Relaxed crystal structures

Ba4ZnInNb2O12 (P4/mmm), relaxed in r2SCAN:
{"group": "P4/mmm", "cell": {"a": 5.829, "c": 8.245}, "sites": [["Ba", "4i", 0, 0.5, 0.2552], ["In", "1a", 0, 0, 0], ["Zn", "1d", 0.5, 0.5, 0.5], ["Nb", "1b", 0, 0, 0.5], ["Nb", "1c", 0.5, 0.5, 0], ["O", "2g", 0, 0, 0.2602], ["O", "2h", 0.5, 0.5, 0.243], ["O", "4j", 0.2598, 0.2598, 0], ["O", "4k", 0.2423, 0.2423, 0.5]]}

NaCu3Ga2Nb2O12 (Pn-3), relaxed in r2SCAN:
{"group": "Pn-3", "origin": 2, "cell": {"a": 7.429}, "sites": [["Na", "2a", 0.25, 0.25, 0.25], ["Cu", "6d", 0.25, 0.75, 0.75], ["Ga", "4b", 0, 0, 0], ["Nb", "4c", 0.5, 0.5, 0.5], ["O", "24h", 0.2495, 0.4263, 0.5608]]}

RbBa7Sc4Nb4O24 (P-43m), relaxed in PBEsol:
{"group": "P-43m", "cell": {"a": 8.193}, "sites": [["Rb", "1a", 0, 0, 0], ["Ba", "1b", 0.5, 0.5, 0.5], ["Ba", "3c", 0, 0.5, 0.5], ["Ba", "3d", 0.5, 0, 0], ["Sc", "4e", 0.2498, 0.2498, 0.2498], ["Nb", "4e", 0.7512, 0.7512, 0.7512], ["O", "12i", 0.2511, 0.2511, 0.506], ["O", "12i", 0.2549, 0.2549, 0.9924]]}

Ag8HfNb7O24 (R3), relaxed in r2SCAN:
{"group": "R3", "cell": {"a": 11.065, "c": 13.931}, "sites": [["Ag", "3a", 0, 0, 0.26], ["Ag", "3a", 0, 0, 0.7695], ["Ag", "9b", 0.8311, 0.1671, 0.4244], ["Ag", "9b", 0.1672, 0.8321, 0.5956], ["Hf", "3a", 0, 0, 0.0024], ["Nb", "3a", 0, 0, 0.5168], ["Nb", "9b", 0.8375, 0.1596, 0.1795], ["Nb", "9b", 0.1672, 0.8335, 0.3505], ["O", "9b", 0.9493, 0.8254, 0.0841], ["O", "9b", 0.0464, 0.1701, 0.912], ["O", "9b", 0.1169, 0.1664, 0.4185], ["O", "9b", 0.8831, 0.8328, 0.5845], ["O", "9b", 0.7159, 0.0007, 0.2537], ["O", "9b", 0.213, -0.0028, 0.2505], ["O", "9b", 0.6195, 0.6662, 0.4163], ["O", "9b", 0.1205, 0.6682, 0.4187]]}
